Relaxed point defects in SbMg2Cu3O6 (C2/m)

Each is one defect in a periodic cell, named by the atoms that it adds and removes. Nearby atoms may have rearranged, and its site needn't be the most stable one. Unless it was free, the lattice is the bulk crystal's, which may come from another functional.

O in place of one Mg atom (Cu24Mg15O49Sb8, charge +2), loosely relaxed in r2SCAN:
96
Lattice="-10.697 0 0.024 -5.3485 9.2708 0.012 3.594 0 -11.4733" pbc="T T T"
Mg 0.97 1.559 -11.439
Sb -9.709 4.651 -11.415
Sb -1.771 9.249 -11.436
O -5.437 3.202 -10.5
O -5.398 0.013 -10.409
O -0.073 0.022 -10.429
O -2.641 1.533 -10.438
O 0.114 3.166 -10.439
O -2.772 4.604 -10.443
O -10.649 6.121 -10.426
O -5.275 6.143 -10.418
O -2.597 7.707 -10.437
O -7.971 7.844 -10.428
O -8.132 1.177 -10.273
O -8.125 4.939 -10.289
Cu -5.497 3.233 -8.651
Cu 0.031 0.009 -8.599
Cu -2.663 1.467 -8.601
Cu 0.024 3.175 -8.607
Cu -2.692 4.604 -8.608
Cu -10.671 6.066 -8.593
Cu -5.288 6.089 -8.587
Cu -8.009 7.824 -8.596
Cu -2.679 7.793 -8.605
Cu -10.679 9.259 -8.568
Cu -8.034 1.251 -8.503
Cu -8.076 4.835 -8.518
O -2.699 1.472 -6.757
O -0.033 3.124 -6.769
O -5.396 3.152 -6.79
O -2.6 4.605 -6.762
O -10.733 6.109 -6.754
O -8.05 7.775 -6.755
O -2.706 7.765 -6.757
O -8.041 1.463 -6.697
O -7.95 4.623 -6.715
O -5.368 6.108 -6.747
O -5.263 9.243 -6.746
O -10.618 9.257 -6.73
Sb -0.88 4.617 -5.751
Mg -6.224 1.53 -5.713
Mg -0.88 1.527 -5.733
Mg -8.903 3.067 -5.712
Mg -3.554 3.071 -5.732
Sb -6.225 4.624 -5.719
Mg -8.903 6.175 -5.724
Mg -3.554 6.157 -5.724
Mg -11.575 7.705 -5.71
Mg -6.229 7.708 -5.723
Sb -3.553 9.238 -5.716
Sb -8.9 9.258 -5.717
O -9.763 1.453 -4.694
O -4.404 1.474 -4.699
O -7.073 3.136 -4.696
O -1.711 3.148 -4.675
O -9.853 4.617 -4.739
O -4.507 4.606 -4.7
O -12.43 6.097 -4.692
O -7.075 6.111 -4.689
O -9.752 7.771 -4.686
O -4.41 7.766 -4.68
O -12.536 9.236 -4.671
O -7.188 9.253 -4.693
Cu -9.779 1.221 -2.879
Cu -4.445 1.467 -2.853
Cu -7.125 3.189 -2.86
Cu -4.413 4.601 -2.856
Cu -9.716 4.843 -2.942
Cu -12.475 6.067 -2.853
Cu -7.138 9.234 -2.852
Cu -7.14 0.015 -2.845
Cu -1.611 3.219 -2.818
Cu -7.119 6.086 -2.846
Cu -9.793 7.832 -2.844
Cu -4.457 7.833 -2.837
O -9.592 5.076 -1.192
O -9.794 1.29 -1.103
O -7.072 0.037 -1.014
O -4.481 1.533 -1.014
O -7.22 3.162 -1.031
O -1.664 3.165 -0.971
O -4.317 4.603 -1.02
O -12.515 6.134 -1.021
O -7.096 6.134 -1.013
O -4.496 7.759 -1.008
O -9.848 7.87 -1.01
O -7.068 9.265 -1.022
Sb -5.363 0.055 0.011
Mg -8.104 1.582 -0.002
Mg -5.354 3.116 0.005
O -10.718 3.161 -0.01
Sb -8.075 4.667 -0.039
Mg -5.335 6.148 0.01
Mg -10.691 6.233 0.008
Mg -13.379 7.744 0.027
Mg -8.022 7.737 0.015

O in place of one Mg atom (Cu24Mg15O49Sb8, charge -2), loosely relaxed in r2SCAN:
96
Lattice="-10.697 0 0.024 -5.3485 9.2708 0.012 3.594 0 -11.4733" pbc="T T T"
Sb -1.78 0.001 -11.451
Mg -4.486 1.587 -11.451
Sb -7.104 0.027 -11.442
Mg 0.927 1.472 -11.372
Sb -4.44 4.626 -11.439
Mg -7.068 6.178 -11.436
Mg -4.402 7.696 -11.428
Mg -9.795 7.762 -11.423
Sb -9.684 4.722 -11.349
O 0.128 3.161 -10.462
O -2.663 4.645 -10.456
O -5.384 0.01 -10.395
O -2.602 1.504 -10.438
O -5.111 3.157 -10.36
O -5.242 6.139 -10.38
O -10.67 6.172 -10.389
O -7.971 7.826 -10.395
O -2.575 7.756 -10.414
O -5.415 9.24 -10.407
O -8.061 1.316 -10.343
O -8.119 4.999 -10.229
Cu -2.69 1.422 -8.618
Cu -5.295 3.224 -8.569
Cu 0.1 3.208 -8.63
Cu -2.627 4.693 -8.628
Cu -5.311 6.093 -8.55
Cu -10.683 6.173 -8.556
Cu -7.996 7.806 -8.557
Cu -2.617 7.8 -8.58
Cu -5.33 9.218 -8.579
Cu -10.686 9.26 -8.553
Cu -7.996 1.374 -8.546
Cu -8.005 4.791 -8.467
O -2.711 1.453 -6.782
O 0.031 3.179 -6.796
O -2.582 4.689 -6.785
O -8.028 1.487 -6.706
O -5.385 3.158 -6.725
O -5.366 6.122 -6.7
O -10.696 6.158 -6.709
O -8.039 7.767 -6.706
O -2.683 7.786 -6.725
O -5.255 9.245 -6.739
O -10.62 9.26 -6.705
O -7.934 4.64 -6.648
Mg -0.86 1.537 -5.819
Mg -3.554 3.094 -5.813
Sb -8.891 -0.001 -5.697
Mg -6.218 1.546 -5.703
Mg -8.888 3.089 -5.686
Sb -6.211 4.634 -5.668
Sb -11.555 4.65 -5.745
Mg -8.888 6.181 -5.659
Mg -3.539 6.186 -5.707
Mg -11.569 7.729 -5.669
Mg -6.217 7.726 -5.688
Sb -8.896 9.263 -5.702
O -1.733 3.117 -4.9
O -7.178 0.001 -4.672
O -1.825 0.014 -4.715
O -9.773 1.487 -4.71
O -4.396 1.489 -4.71
O -7.062 3.138 -4.662
O -9.87 4.623 -4.686
O -4.474 4.624 -4.688
O -12.419 6.101 -4.67
O -7.056 6.132 -4.653
O -9.747 7.786 -4.66
O -4.392 7.786 -4.681
Cu -2.034 2.852 -3.162
Cu -9.821 1.373 -2.865
Cu -4.453 1.44 -2.85
Cu -7.139 0.001 -2.825
Cu -7.105 3.172 -2.825
Cu -4.339 4.633 -2.832
Cu -9.739 4.721 -2.848
Cu -12.472 6.131 -2.814
Cu -7.111 6.108 -2.808
Cu -9.785 7.809 -2.811
Cu -4.431 7.817 -2.826
Cu -7.118 9.259 -2.841
O -2.335 2.576 -1.458
O -9.766 1.337 -1.064
O -9.624 4.846 -1.055
O -7.083 0.009 -0.992
O -4.55 1.452 -1.007
O -7.139 3.155 -1.005
O -4.285 4.654 -0.989
O -7.117 6.118 -0.979
O -12.511 6.221 -0.98
O -9.839 7.8 -0.975
O -4.49 7.766 -0.992
O -7.065 9.17 -1.001
O -12.047 3.493 -0.786
Mg -5.307 3.108 -0.005
Mg -5.331 6.186 0.011

O in place of one Sb atom (Cu24Mg16O49Sb7, charge -1, atomic moments summing to 3.8 μB), loosely relaxed in r2SCAN:
96
Lattice="-10.697 0 0.024 -5.3485 9.2708 0.012 3.594 0 -11.4733" pbc="T T T"
Mg -1.754 3.073 -11.451
Sb 0.928 4.613 -11.463
Mg -4.526 1.484 -11.447
Mg -7.102 2.975 -11.446
Mg -7.112 6.168 -11.443
Sb -7.118 9.262 -11.444
O -2.011 8.793 -11.045
O -2.603 1.488 -10.432
O 0.046 3.147 -10.438
O -5.267 3.174 -10.397
O -8.056 4.641 -10.416
O -2.705 4.66 -10.441
O -10.645 6.08 -10.407
O -5.26 6.136 -10.438
O -2.651 7.692 -10.412
O -7.947 7.761 -10.427
O -5.405 9.236 -10.423
O -8.118 1.718 -10.292
O -10.463 9.239 -10.295
Cu -2.693 1.444 -8.604
Cu -8.108 1.609 -8.553
Cu -5.32 3.204 -8.57
Cu 0.059 3.173 -8.604
Cu -8.003 4.591 -8.584
Cu -2.646 4.652 -8.606
Cu -10.684 6.067 -8.576
Cu -5.316 6.08 -8.605
Cu -8.048 7.828 -8.6
Cu -2.647 7.826 -8.585
Cu -10.516 9.25 -8.554
Cu -5.325 9.263 -8.599
O 0.087 0.009 -6.769
O -2.712 1.492 -6.756
O -0.018 3.154 -6.754
O -2.592 4.636 -6.757
O -5.378 6.115 -6.758
O -8.063 7.785 -6.752
O -5.278 0.005 -6.72
O -8.036 1.496 -6.714
O -5.376 3.146 -6.725
O -7.945 4.627 -6.732
O -10.722 6.125 -6.726
O -2.684 7.799 -6.746
Mg -3.553 6.183 -5.753
Mg -6.231 7.728 -5.752
Sb -8.902 0.009 -5.714
Sb -3.553 0.002 -5.729
Mg -6.226 1.546 -5.695
Mg -0.881 1.548 -5.747
Mg -8.903 3.093 -5.699
Mg -3.555 3.092 -5.722
Sb -11.574 4.639 -5.706
Sb -6.227 4.638 -5.716
Mg -8.903 6.181 -5.716
Mg -11.574 7.728 -5.691
O -9.771 1.482 -4.692
O -4.395 1.484 -4.686
O -7.083 3.157 -4.679
O -1.734 3.151 -4.716
O -9.862 4.637 -4.679
O -4.507 4.647 -4.705
O -12.44 6.121 -4.683
O -7.082 6.13 -4.707
O -9.745 7.784 -4.686
O -4.42 7.782 -4.736
O -12.54 9.269 -4.672
O -7.174 9.269 -4.729
Cu -1.779 3.199 -2.867
Cu -4.431 4.647 -2.858
Cu -7.129 6.083 -2.862
Cu -4.358 7.639 -2.903
Cu -7.298 9.259 -2.888
Cu -7.123 0 -2.842
Cu -4.426 1.426 -2.835
Cu -9.71 1.605 -2.847
Cu -7.155 3.176 -2.83
Cu -9.801 4.605 -2.828
Cu -12.52 6.075 -2.83
Cu -9.791 7.831 -2.839
O -4.328 7.475 -1.174
O -7.39 9.255 -1.154
O -9.706 1.717 -1.113
O -4.522 1.481 -1.005
O -7.143 3.163 -0.996
O -1.825 3.153 -1.039
O -4.379 4.568 -1.026
O -9.737 4.659 -0.994
O -12.501 6.085 -0.994
O -7.17 6.107 -1.029
O -9.897 7.759 -1.012
O -12.404 9.263 -1.007
Mg -5.319 6.181 -0.083
Mg -8.028 7.746 -0.077
Mg -2.599 1.483 -0.006
Sb -8.026 4.628 0.016
Mg -13.455 7.751 0.021

O in place of one Sb atom (Cu24Mg16O49Sb7, charge -3, atomic moments summing to 1.9 μB), loosely relaxed in r2SCAN:
96
Lattice="-10.697 0 0.024 -5.3485 9.2708 0.012 3.594 0 -11.4733" pbc="T T T"
Mg -4.568 1.45 -11.451
Mg -1.757 3.063 -11.451
Sb 0.926 4.598 -11.465
Mg -7.115 6.159 -11.443
Sb -7.127 9.251 -11.446
O -2.018 8.797 -11.082
O -2.596 1.483 -10.43
O 0.032 3.142 -10.44
O -5.266 3.17 -10.39
O -8.059 4.641 -10.418
O -2.705 4.662 -10.439
O -10.648 6.065 -10.406
O -5.253 6.133 -10.44
O -7.939 7.744 -10.424
O -2.651 7.69 -10.428
O -5.412 9.223 -10.428
O -8.135 1.717 -10.28
O -10.453 9.221 -10.271
Cu -2.693 1.441 -8.603
Cu -5.322 3.191 -8.567
Cu 0.056 3.168 -8.608
Cu -8.006 4.588 -8.586
Cu -2.646 4.668 -8.606
Cu -10.685 6.088 -8.576
Cu -5.305 6.089 -8.608
Cu -8.051 7.821 -8.596
Cu -2.619 7.857 -8.598
Cu -5.322 9.268 -8.608
Cu -8.087 1.595 -8.542
Cu -10.557 9.248 -8.531
O 0.087 0.016 -6.778
O -2.711 1.503 -6.752
O -0.019 3.168 -6.756
O -2.593 4.649 -6.754
O -5.373 6.121 -6.759
O -2.679 7.81 -6.751
O -5.281 0.014 -6.695
O -8.024 1.505 -6.7
O -5.37 3.152 -6.72
O -7.943 4.637 -6.73
O -10.722 6.137 -6.722
O -8.061 7.789 -6.743
Mg -6.225 7.738 -5.753
Sb -8.902 0.02 -5.712
Sb -3.55 0.011 -5.721
Mg -6.225 1.554 -5.684
Mg -0.876 1.556 -5.749
Mg -8.901 3.097 -5.696
Mg -3.551 3.1 -5.717
Sb -11.573 4.648 -5.704
Sb -6.226 4.644 -5.714
Mg -8.9 6.188 -5.711
Mg -3.551 6.199 -5.744
Mg -11.574 7.738 -5.683
O -1.814 0.008 -4.758
O -4.42 7.792 -4.752
O -7.191 0.003 -4.684
O -9.775 1.498 -4.717
O -4.391 1.497 -4.684
O -7.08 3.167 -4.681
O -1.733 3.159 -4.722
O -9.859 4.646 -4.687
O -4.503 4.657 -4.712
O -12.439 6.129 -4.685
O -7.076 6.14 -4.712
O -9.743 7.787 -4.689
Cu -9.716 1.598 -2.86
Cu -1.75 3.173 -2.866
Cu -4.427 4.655 -2.857
Cu -7.116 6.102 -2.86
Cu -4.384 7.688 -2.905
Cu -7.231 9.26 -2.897
Cu -7.157 0.009 -2.836
Cu -4.424 1.422 -2.83
Cu -7.176 3.163 -2.825
Cu -9.792 4.571 -2.825
Cu -12.53 6.077 -2.826
Cu -9.791 7.833 -2.838
O -4.32 7.44 -1.178
O -7.419 9.241 -1.162
O -9.699 1.723 -1.118
O -4.535 1.474 -0.999
O -1.83 3.142 -1.037
O -7.129 3.162 -0.986
O -4.381 4.548 -1.024
O -9.736 4.669 -0.985
O -12.498 6.07 -0.987
O -7.174 6.095 -1.025
O -9.912 7.744 -1.01
O -12.41 9.251 -1
Mg -5.316 6.183 -0.099
Mg -8.024 7.747 -0.095
Mg -2.58 1.459 -0.007
Mg -10.699 2.921 0.018
Sb -8.027 4.612 0.015
Mg -13.484 7.755 0.027

O in place of one Sb atom (Cu24Mg16O49Sb7, charge -5), loosely relaxed in r2SCAN:
96
Lattice="-10.697 0 0.024 -5.3485 9.2708 0.012 3.594 0 -11.4733" pbc="T T T"
Mg -4.563 1.449 -11.453
Sb 0.915 4.636 -11.465
Sb -4.434 4.607 -11.444
Mg -9.876 7.791 -11.433
O -2.388 8.14 -10.939
O 0.022 3.174 -10.452
O -2.547 1.486 -10.442
O -5.281 3.139 -10.404
O -2.733 4.51 -10.427
O -8.077 4.677 -10.417
O -5.368 6.028 -10.429
O -10.642 6.102 -10.398
O -7.893 7.752 -10.438
O -5.368 9.252 -10.447
O -8.145 1.804 -10.275
O -10.364 9.253 -10.257
O -3.026 7.07 -10.072
Cu 0.09 0.035 -8.644
Cu -2.704 1.447 -8.627
Cu -5.353 3.159 -8.579
Cu 0.083 3.193 -8.622
Cu -8.009 4.576 -8.591
Cu -2.661 4.64 -8.602
Cu -10.685 6.126 -8.57
Cu -5.308 6.058 -8.607
Cu -8.064 7.849 -8.621
Cu -5.186 0 -8.542
Cu -8.086 1.652 -8.548
Cu -2.797 7.544 -8.402
O 0.117 0.046 -6.8
O -2.714 1.535 -6.774
O -0.009 3.195 -6.766
O -5.362 6.131 -6.752
O -8.061 7.797 -6.764
O -5.288 0.025 -6.687
O -8.009 1.527 -6.695
O -5.367 3.167 -6.718
O -7.938 4.657 -6.729
O -2.591 4.668 -6.737
O -10.715 6.161 -6.707
O -2.626 7.826 -6.629
Sb -3.545 0.031 -5.75
Mg -0.868 1.581 -5.795
Mg -6.219 7.757 -5.797
Sb -8.89 0.054 -5.701
Mg -6.215 1.573 -5.685
Mg -8.893 3.116 -5.716
Mg -3.544 3.12 -5.723
Sb -11.569 4.666 -5.704
Sb -6.22 4.663 -5.715
Mg -8.891 6.208 -5.718
Mg -3.545 6.216 -5.706
Mg -11.552 7.763 -5.63
O -1.788 0.029 -4.836
O -4.451 7.826 -4.787
O -7.181 0.056 -4.661
O -9.781 1.533 -4.731
O -4.373 1.517 -4.704
O -7.079 3.186 -4.691
O -1.72 3.163 -4.734
O -9.845 4.658 -4.7
O -4.499 4.668 -4.709
O -12.423 6.135 -4.668
O -7.073 6.16 -4.718
O -9.714 7.809 -4.689
Cu -1.917 0.077 -3.002
Cu -4.286 7.64 -2.968
Cu -9.732 1.628 -2.871
Cu -1.754 3.168 -2.873
Cu -7.128 6.086 -2.86
Cu -7.15 0.025 -2.82
Cu -4.351 1.418 -2.838
Cu -7.208 3.176 -2.836
Cu -9.77 4.546 -2.838
Cu -4.418 4.733 -2.844
Cu -12.584 6.113 -2.81
Cu -9.702 7.873 -2.829
O -2.184 0.093 -1.3
O -4.16 7.393 -1.27
O -9.697 1.727 -1.133
O -4.556 1.512 -1.015
O -7.149 3.152 -1.007
O -1.836 3.182 -1.048
O -9.733 4.646 -1.007
O -4.397 4.585 -1.012
O -12.453 6.07 -0.98
O -7.181 6.078 -1.029
O -9.864 7.746 -1.006
O -12.375 9.26 -0.999
Mg -5.313 6.356 -0.095
Mg -7.862 7.846 -0.113
Mg -2.544 1.488 -0.009
Mg -10.699 2.928 0.016
Mg -5.355 3.074 0
Mg -10.692 6.159 0.012
Sb -10.676 9.26 0.016

O in place of one Sb atom (Cu24Mg16O49Sb7, charge -2, atomic moments summing to 2.8 μB), loosely relaxed in r2SCAN:
96
Lattice="-10.697 0 0.024 -5.3485 9.2708 0.012 3.594 0 -11.4733" pbc="T T T"
Mg -4.54 1.473 -11.441
Mg -7.107 2.96 -11.441
Mg -1.756 3.071 -11.45
Mg -7.116 6.17 -11.44
Sb -7.122 9.259 -11.446
O -2.028 8.793 -11.069
O -2.598 1.49 -10.431
O 0.041 3.148 -10.439
O -5.268 3.175 -10.395
O -8.06 4.645 -10.418
O -2.705 4.663 -10.44
O -10.649 6.077 -10.409
O -5.259 6.138 -10.44
O -2.657 7.689 -10.42
O -7.944 7.758 -10.423
O -5.408 9.233 -10.427
O -8.125 1.721 -10.287
O -10.456 9.24 -10.282
Cu -2.697 1.439 -8.604
Cu -5.322 3.194 -8.569
Cu 0.064 3.171 -8.606
Cu -8.01 4.581 -8.585
Cu -2.645 4.66 -8.606
Cu -10.687 6.074 -8.578
Cu -5.308 6.086 -8.607
Cu -8.05 7.832 -8.597
Cu -2.632 7.84 -8.592
Cu -5.321 9.266 -8.605
Cu -8.099 1.604 -8.548
Cu -10.539 9.255 -8.542
O 0.09 0.011 -6.775
O -2.711 1.493 -6.754
O -0.014 3.156 -6.754
O -2.59 4.639 -6.755
O -5.373 6.114 -6.76
O -5.278 0.006 -6.707
O -8.032 1.497 -6.705
O -5.373 3.144 -6.723
O -7.944 4.626 -6.732
O -10.72 6.125 -6.725
O -8.061 7.785 -6.746
O -2.679 7.8 -6.749
Mg -0.878 1.548 -5.75
Mg -6.226 7.729 -5.755
Sb -8.899 0.007 -5.713
Sb -3.551 0.004 -5.722
Mg -6.223 1.546 -5.689
Mg -8.9 3.092 -5.694
Mg -3.551 3.092 -5.721
Sb -11.572 4.639 -5.705
Sb -6.226 4.637 -5.717
Mg -8.9 6.18 -5.715
Mg -3.55 6.188 -5.746
Mg -11.572 7.729 -5.689
O -9.772 1.481 -4.698
O -4.392 1.488 -4.685
O -7.079 3.159 -4.679
O -1.732 3.15 -4.719
O -9.86 4.637 -4.681
O -4.503 4.647 -4.711
O -12.437 6.121 -4.684
O -7.078 6.131 -4.713
O -9.744 7.78 -4.689
O -4.419 7.785 -4.742
O -12.538 9.268 -4.672
O -7.164 9.27 -4.741
Cu -1.774 3.189 -2.867
Cu -4.43 4.633 -2.86
Cu -7.123 6.092 -2.864
Cu -4.388 7.688 -2.9
Cu -7.234 9.257 -2.895
Cu -4.429 1.43 -2.831
Cu -9.736 1.571 -2.846
Cu -7.144 3.181 -2.827
Cu -9.802 4.609 -2.825
Cu -12.512 6.081 -2.827
Cu -9.806 7.825 -2.841
Cu -12.478 9.266 -2.827
O -4.328 7.47 -1.173
O -7.403 9.253 -1.161
O -9.706 1.721 -1.112
O -4.53 1.482 -1
O -7.142 3.162 -0.991
O -1.827 3.151 -1.037
O -4.383 4.561 -1.026
O -9.738 4.664 -0.988
O -12.501 6.084 -0.989
O -7.175 6.103 -1.03
O -9.906 7.754 -1.011
O -12.407 9.263 -1.004
Mg -5.319 6.186 -0.095
Mg -8.026 7.753 -0.091
Mg -2.589 1.473 -0.008
Sb -8.026 4.624 0.017
Sb -2.669 4.61 0.007
Mg -13.471 7.761 0.026

O in place of one Sb atom (Cu24Mg16O49Sb7, charge -4, atomic moments summing to 0.9 μB), loosely relaxed in r2SCAN:
96
Lattice="-10.697 0 0.024 -5.3485 9.2708 0.012 3.594 0 -11.4733" pbc="T T T"
Mg 1.032 1.492 -11.453
Mg -1.76 3.078 -11.454
Sb -4.435 4.616 -11.452
Sb 0.925 4.625 -11.465
Mg -4.572 1.447 -11.436
Mg -7.109 2.917 -11.442
Mg -7.1 6.167 -11.444
Mg -9.874 7.787 -11.405
O -2.318 8.268 -11.209
O -2.561 1.495 -10.431
O -5.271 3.165 -10.395
O 0.023 3.174 -10.445
O -2.711 4.613 -10.443
O -8.067 4.674 -10.416
O -10.652 6.09 -10.409
O -5.291 6.107 -10.445
O -7.904 7.753 -10.428
O -5.381 9.236 -10.444
O -8.144 1.772 -10.265
O -2.847 7.346 -10.204
O -10.398 9.246 -10.244
Cu 0.078 0.008 -8.637
Cu -2.712 1.432 -8.613
Cu -5.338 3.162 -8.572
Cu 0.086 3.191 -8.614
Cu -8.016 4.565 -8.589
Cu -2.647 4.676 -8.609
Cu -10.7 6.112 -8.577
Cu -5.288 6.091 -8.615
Cu -8.061 7.849 -8.608
Cu -8.081 1.604 -8.536
Cu -2.656 7.751 -8.483
Cu -10.562 9.26 -8.515
O 0.108 0.028 -6.793
O -2.715 1.516 -6.761
O -0.012 3.18 -6.76
O -5.36 6.124 -6.761
O -8.064 7.792 -6.754
O -5.29 0.017 -6.672
O -8.014 1.51 -6.684
O -5.367 3.152 -6.718
O -7.941 4.641 -6.731
O -2.589 4.663 -6.748
O -10.722 6.149 -6.714
O -2.654 7.812 -6.662
Mg -0.871 1.567 -5.781
Mg -6.222 7.747 -5.787
Sb -8.899 0.04 -5.696
Sb -3.547 0.018 -5.733
Mg -6.219 1.561 -5.674
Mg -8.896 3.104 -5.703
Mg -3.546 3.108 -5.725
Sb -6.221 4.649 -5.723
Sb -11.568 4.655 -5.706
Mg -8.896 6.195 -5.722
Mg -3.548 6.206 -5.717
Mg -11.563 7.749 -5.643
O -1.794 0.017 -4.802
O -4.446 7.813 -4.76
O -7.189 0.029 -4.656
O -9.784 1.517 -4.719
O -4.376 1.506 -4.686
O -7.077 3.179 -4.682
O -1.727 3.16 -4.73
O -9.851 4.652 -4.691
O -4.501 4.66 -4.712
O -12.43 6.126 -4.667
O -7.072 6.148 -4.728
O -9.725 7.792 -4.685
Cu -1.87 0.051 -2.962
Cu -9.734 1.614 -2.862
Cu -1.756 3.172 -2.869
Cu -4.426 4.641 -2.856
Cu -7.131 6.077 -2.877
Cu -4.37 7.711 -2.927
Cu -7.146 0.026 -2.815
Cu -4.392 1.436 -2.826
Cu -7.181 3.17 -2.826
Cu -9.783 4.57 -2.828
Cu -12.508 6.081 -2.812
Cu -9.774 7.838 -2.835
O -2.195 0.076 -1.263
O -4.187 7.386 -1.237
O -9.696 1.73 -1.124
O -4.552 1.506 -1.002
O -7.138 3.162 -0.992
O -1.831 3.17 -1.042
O -4.386 4.565 -1.026
O -9.735 4.664 -0.993
O -12.468 6.078 -0.982
O -7.18 6.083 -1.048
O -9.894 7.75 -1.011
O -12.393 9.263 -0.99
Mg -5.319 6.25 -0.125
Mg -7.948 7.793 -0.138
Sb -10.697 9.264 0.025

Cu in place of one O atom (Cu25Mg16O47Sb8, charge +1), loosely relaxed in r2SCAN:
96
Lattice="-10.697 0 0.024 -5.3485 9.2708 0.012 3.594 0 -11.4733" pbc="T T T"
Sb 3.564 0.005 -11.47
Sb -1.784 0.057 -11.223
O -5.239 3.126 -10.47
O 0.013 3.186 -10.505
O -2.717 4.565 -10.462
O -5.273 6.102 -10.451
O -5.403 0.049 -10.444
O -7.965 1.501 -10.424
O -8.053 4.628 -10.436
O -10.647 6.127 -10.414
O -8.012 7.667 -10.368
O -2.609 7.771 -10.435
O -5.261 9.265 -10.389
Cu -3.078 2.673 -9.517
Cu -0.12 3.169 -8.657
Cu -5.299 0.046 -8.596
Cu -2.274 0.785 -8.632
Cu -7.982 1.429 -8.583
Cu -5.391 3.145 -8.622
Cu -7.987 4.66 -8.596
Cu -2.574 4.85 -8.608
Cu -10.67 6.089 -8.571
Cu -5.312 6.067 -8.608
Cu -2.644 7.783 -8.588
Cu -5.198 9.253 -8.57
Cu -8.074 7.618 -8.546
O -2.668 1.383 -6.823
O -5.371 3.119 -6.786
O -0.039 3.135 -6.807
O -7.932 4.624 -6.759
O -2.577 4.654 -6.778
O -5.363 6.102 -6.77
O -8.024 1.449 -6.744
O -10.7 6.108 -6.728
O -8.051 7.728 -6.712
O -2.673 7.771 -6.744
O -10.598 9.241 -6.735
O -5.239 9.235 -6.742
Mg -0.868 1.519 -5.754
Mg -8.892 3.065 -5.76
Mg -3.533 3.051 -5.8
Mg -6.207 1.518 -5.717
Sb -6.212 4.61 -5.747
Sb -0.869 4.613 -5.745
Mg -8.894 6.153 -5.667
Mg -3.54 6.168 -5.729
Mg -11.557 7.707 -5.684
Mg -6.21 7.699 -5.717
Sb -14.224 9.248 -5.681
Sb -8.891 9.239 -5.696
O -4.487 4.6 -4.753
O -9.749 1.479 -4.717
O -4.379 1.473 -4.7
O -7.069 3.128 -4.723
O -1.738 3.123 -4.745
O -9.851 4.587 -4.707
O -12.413 6.093 -4.686
O -7.053 6.085 -4.7
O -4.391 7.762 -4.694
O -7.163 9.246 -4.698
O -9.748 7.781 -4.631
O -12.517 9.257 -4.644
Cu -9.87 1.458 -2.886
Cu -7.117 3.142 -2.886
Cu -1.795 3.179 -2.895
Cu -9.822 4.578 -2.869
Cu -4.397 4.699 -2.922
Cu -7.065 6.069 -2.865
Cu -4.451 7.817 -2.855
Cu -7.113 9.264 -2.859
Cu -7.054 0.018 -2.795
Cu -4.48 1.402 -2.835
Cu -12.461 6.075 -2.847
Cu -9.867 7.918 -2.77
O -4.355 4.751 -1.082
O -9.936 1.502 -1.048
O -4.531 1.485 -0.971
O -7.161 3.131 -1.029
O -1.847 3.17 -1.043
O -9.753 4.629 -1.026
O -12.512 6.141 -1.006
O -7.152 6.121 -1.021
O -4.491 7.818 -1.011
O -7.075 9.269 -1.017
O -7.059 0.049 -0.929
O -9.903 7.879 -0.91
Mg -5.257 3.193 -0.285
Mg -8.153 1.531 -0.182
Mg -2.687 1.552 -0.015
Mg -10.737 3.093 -0.003
Sb -13.359 4.67 0.019
Sb -8.041 4.653 -0.041
Mg -10.703 6.211 -0.001
Mg -5.331 6.221 -0.013
Mg -13.371 7.743 0.031
Mg -8.047 7.743 -0.006

Cu in place of one O atom (Cu25Mg16O47Sb8, charge -1), loosely relaxed in r2SCAN:
96
Lattice="-10.697 0 0.024 -5.3485 9.2708 0.012 3.594 0 -11.4733" pbc="T T T"
Mg -1.715 6.214 -11.453
Mg -4.469 1.565 -11.449
Sb -1.747 0.066 -11.329
O -5.31 3.207 -10.471
O 0.133 3.201 -10.485
O -2.67 4.678 -10.492
O -5.382 0.003 -10.418
O 0.225 0.007 -10.425
O -7.899 1.523 -10.438
O -8.012 4.65 -10.438
O -10.591 6.14 -10.43
O -5.244 6.144 -10.442
O -7.992 7.664 -10.39
O -2.55 7.798 -10.441
Cu -1.64 1.675 -9.384
Cu -2.59 3.817 -8.677
Cu 0.181 0.034 -8.614
Cu -7.988 1.463 -8.59
Cu -5.37 3.229 -8.612
Cu 0.082 3.224 -8.624
Cu -7.983 4.631 -8.59
Cu -10.581 6.122 -8.585
Cu -5.385 6.07 -8.613
Cu -8.084 7.763 -8.565
Cu -2.609 7.894 -8.607
Cu -10.739 9.189 -8.556
Cu -3.62 1.589 -8.418
O -5.407 3.133 -6.751
O 0.013 3.137 -6.771
O -2.575 4.59 -6.807
O -5.394 6.097 -6.773
O -2.69 7.785 -6.772
O -5.259 9.249 -6.761
O -8.046 1.467 -6.739
O -7.951 4.614 -6.74
O -10.71 6.119 -6.746
O -8.075 7.755 -6.714
O -10.632 9.232 -6.706
O -2.732 1.414 -6.638
Mg -0.894 1.518 -5.766
Sb -0.891 4.613 -5.779
Mg -3.546 6.145 -5.812
Mg -6.237 1.522 -5.708
Mg -8.907 3.074 -5.706
Mg -3.549 3.06 -5.726
Sb -6.235 4.615 -5.723
Mg -8.913 6.161 -5.705
Mg -11.582 7.702 -5.691
Mg -6.231 7.7 -5.748
Sb -3.554 9.248 -5.724
Sb -8.907 9.235 -5.646
O -9.765 1.463 -4.7
O -4.462 1.467 -4.672
O -7.095 3.136 -4.682
O -1.717 3.13 -4.723
O -9.875 4.626 -4.703
O -4.502 4.626 -4.736
O -12.446 6.101 -4.722
O -7.08 6.099 -4.704
O -4.402 7.747 -4.726
O -7.151 9.201 -4.676
O -12.55 9.25 -4.666
O -9.776 7.753 -4.635
Cu -9.783 1.443 -2.858
Cu -1.744 3.198 -2.889
Cu -9.794 4.657 -2.866
Cu -4.39 4.698 -2.901
Cu -12.454 6.101 -2.877
Cu -7.088 6.107 -2.866
Cu -4.436 7.793 -2.875
Cu -7.042 9.228 -2.856
Cu -7.176 0.031 -2.822
Cu -4.441 1.533 -2.844
Cu -7.113 3.104 -2.834
Cu -9.835 7.842 -2.785
O -4.314 4.732 -1.063
O -1.661 0.014 -1.042
O -7.107 0.053 -0.987
O -9.831 1.505 -1.017
O -4.411 1.585 -1.035
O -7.13 3.11 -0.978
O -1.763 3.195 -1.05
O -9.686 4.678 -1.031
O -12.462 6.151 -1.035
O -7.133 6.15 -1.031
O -4.463 7.806 -1.028
O -9.835 7.868 -0.943
Mg -5.259 3.208 -0.147
Sb -10.671 0.015 0.016
Mg -2.622 1.569 -0.038
Mg -10.669 3.125 -0.015
Sb -13.303 4.687 0.005
Sb -7.974 4.663 0.015
Mg -10.652 6.225 0.019
Mg -7.986 7.748 0.004
Mg -13.327 7.751 0.015
